Relaxed point defects in Zr6Tl2O (Fm-3m)

Each is one defect in a periodic cell, named by the atoms that it adds and removes. Nearby atoms may have rearranged, and its site needn't be the most stable one. Unless it was free, the lattice is the bulk crystal's, which may come from another functional.

O in place of one Tl atom (O7Tl11Zr36, charge +1), loosely relaxed in r2SCAN:
54
Lattice="9.0016 4.5008 -4.5008 4.5008 -9.0016 -4.5008 -4.5008 -4.5008 -9.0016" pbc="T T T"
Tl 6.701 -6.753 -15.752
Zr 9.004 -6.811 -13.577
Zr 2.138 -9.021 -13.481
O 4.449 -9.01 -13.5
Zr 6.778 -9.027 -13.483
Zr 4.477 -6.694 -13.472
Zr 6.67 -4.48 -13.507
O 8.971 -4.502 -13.518
Zr 4.502 -2.305 -13.497
Zr -0.058 -9.046 -11.3
Tl 6.722 -6.762 -11.276
Zr 4.458 -4.508 -11.322
Tl 6.735 -2.232 -11.277
Zr 4.391 -9.084 -11.22
Tl 2.212 -6.759 -11.231
Zr -0.007 -4.472 -11.207
Zr 8.997 -4.511 -11.207
Tl 2.223 -2.237 -11.25
Zr 4.5 0.065 -11.199
Zr -2.273 -4.593 -9.133
Zr 4.499 -6.802 -9.041
Zr -0.033 -6.669 -8.998
Zr 8.955 -6.685 -9
Zr 2.165 -4.464 -8.978
O 4.477 -4.523 -9
Zr 6.787 -4.474 -9.005
Zr 11.17 -4.497 -9.028
O 13.469 -4.495 -9.006
Zr 8.973 -2.322 -9.006
Zr 4.49 -2.222 -9.039
O 8.942 0.005 -9.01
Zr 2.231 -8.878 -8.917
Zr -0.107 -2.288 -8.924
Zr 6.633 -0.08 -8.924
Zr 4.474 -9.011 -6.837
Zr 8.982 -4.534 -6.815
Zr -0.17 -4.39 -6.772
O -0.415 -2.228 -6.779
Zr 4.496 0.033 -6.786
Tl 6.737 2.272 -6.774
Tl 6.713 -6.774 -6.744
Tl 2.212 -6.694 -6.743
Zr 4.53 -4.53 -6.681
Tl 2.416 -2.269 -6.733
Tl 6.728 -2.286 -6.724
Zr 8.968 -0.006 -6.686
Zr -0.171 -2.235 -4.616
Zr 4.445 -6.71 -4.457
Zr 2.257 -4.483 -4.527
Zr 4.533 -2.323 -4.48
Zr 2.165 -0.024 -4.542
O 4.478 -0.003 -4.485
Zr 6.788 -0.005 -4.536
Tl 2.208 -2.271 -2.316

O in place of one Tl atom (O7Tl11Zr36, charge -1, atomic moments summing to 1.2 μB), loosely relaxed in r2SCAN:
54
Lattice="9.0016 4.5008 -4.5008 4.5008 -9.0016 -4.5008 -4.5008 -4.5008 -9.0016" pbc="T T T"
Tl 6.731 -6.753 -15.754
Zr 2.119 -9.014 -13.494
O 4.422 -9.01 -13.502
Zr 6.755 -9.041 -13.469
Zr 8.986 -6.823 -13.534
Zr 4.473 -6.693 -13.5
Zr 6.665 -4.489 -13.505
O 8.957 -4.507 -13.501
Zr 4.486 -2.318 -13.492
Zr -0.034 -9.028 -11.304
Tl 6.71 -6.779 -11.267
Zr 4.466 -4.517 -11.316
Tl 6.737 -2.232 -11.281
Zr 4.374 -9.089 -11.218
Tl 2.217 -6.752 -11.225
Zr -0.009 -4.482 -11.198
Zr 8.981 -4.514 -11.19
Tl 2.211 -2.243 -11.231
Zr 4.485 0.026 -11.186
Zr -2.286 -4.576 -9.111
Zr 4.496 -6.815 -9.03
Zr -0.034 -6.667 -9.002
Zr 8.963 -6.691 -8.99
Zr 2.161 -4.459 -8.965
O 4.466 -4.52 -9.01
Zr 6.787 -4.485 -9.005
Zr 11.166 -4.499 -9.018
O 13.459 -4.509 -9.001
Zr 8.984 -2.313 -9.007
Zr 4.518 -2.204 -9.034
Zr 6.654 -0.047 -8.956
Zr 2.216 -8.901 -8.935
Zr -0.124 -2.293 -8.922
Zr 4.47 -9.006 -6.841
Tl 6.717 -6.783 -6.755
Zr 8.974 -4.506 -6.815
Zr -0.167 -4.395 -6.784
O -0.428 -2.234 -6.773
Zr 4.518 0.027 -6.801
Tl 6.738 2.277 -6.771
Tl 2.213 -6.698 -6.744
Zr 4.551 -4.52 -6.702
Tl 2.417 -2.263 -6.741
Tl 6.736 -2.266 -6.742
Zr 8.981 -0.001 -6.693
Zr -0.169 -2.224 -4.61
Zr 4.467 -6.707 -4.478
O -0.028 -4.488 -4.519
Zr 2.288 -4.473 -4.535
Zr 4.554 -2.305 -4.488
Zr 2.158 -0.042 -4.548
O 4.464 0.006 -4.488
Zr 6.788 -0.005 -4.524
Tl 2.21 -2.266 -2.31

O in place of one Tl atom (O7Tl11Zr36, charge -3), relaxed in r2SCAN:
54
Lattice="9.0016 4.5008 -4.5008 4.5008 -9.0016 -4.5008 -4.5008 -4.5008 -9.0016" pbc="T T T"
Tl 6.738 -6.747 -15.762
Zr 2.11 -9.006 -13.503
O 4.417 -9.001 -13.511
Zr 6.759 -9.037 -13.474
Zr 8.976 -6.828 -13.521
Zr 4.468 -6.682 -13.526
Zr 6.671 -4.501 -13.497
O 8.958 -4.51 -13.485
Zr 4.473 -2.334 -13.469
Zr -0.031 -9.009 -11.311
Tl 6.702 -6.799 -11.261
Zr 4.48 -4.533 -11.31
Tl 6.746 -2.232 -11.282
Zr 4.367 -9.083 -11.224
Tl 2.222 -6.753 -11.221
Zr -0.005 -4.493 -11.174
Zr 8.97 -4.537 -11.174
Tl 2.202 -2.249 -11.208
Zr 4.474 0.01 -11.178
Zr -2.286 -4.564 -9.085
Zr 4.502 -6.837 -9.02
Zr -0.032 -6.676 -9
Zr 8.98 -6.7 -8.975
O 4.452 -4.531 -9.022
Zr 6.783 -4.497 -9.013
Zr 11.172 -4.512 -9.001
O 13.457 -4.522 -8.997
Zr 8.984 -2.307 -9.01
Zr 4.539 -2.2 -9.036
Zr 6.637 -0.011 -8.992
Zr 2.217 -8.925 -8.947
Zr 2.155 -4.469 -8.944
Zr -0.131 -2.289 -8.926
Zr 4.471 -9.01 -6.83
Tl 6.72 -6.79 -6.752
Zr 8.964 -4.486 -6.822
Zr -0.162 -4.393 -6.795
Tl 2.415 -2.253 -6.751
O -0.444 -2.234 -6.776
Tl 6.739 -2.246 -6.759
Zr 4.537 0.032 -6.808
Tl 6.745 2.276 -6.774
Tl 2.211 -6.71 -6.743
Zr 4.565 -4.511 -6.725
Zr 8.981 0.008 -6.702
Zr 2.295 -4.452 -4.553
Zr -0.16 -2.21 -4.615
Zr 4.472 -6.699 -4.495
O -0.03 -4.48 -4.526
Zr 4.57 -2.282 -4.5
Zr 2.154 -0.06 -4.541
O 4.45 0.015 -4.478
Zr 6.782 0.006 -4.512
Tl 2.209 -2.265 -2.3
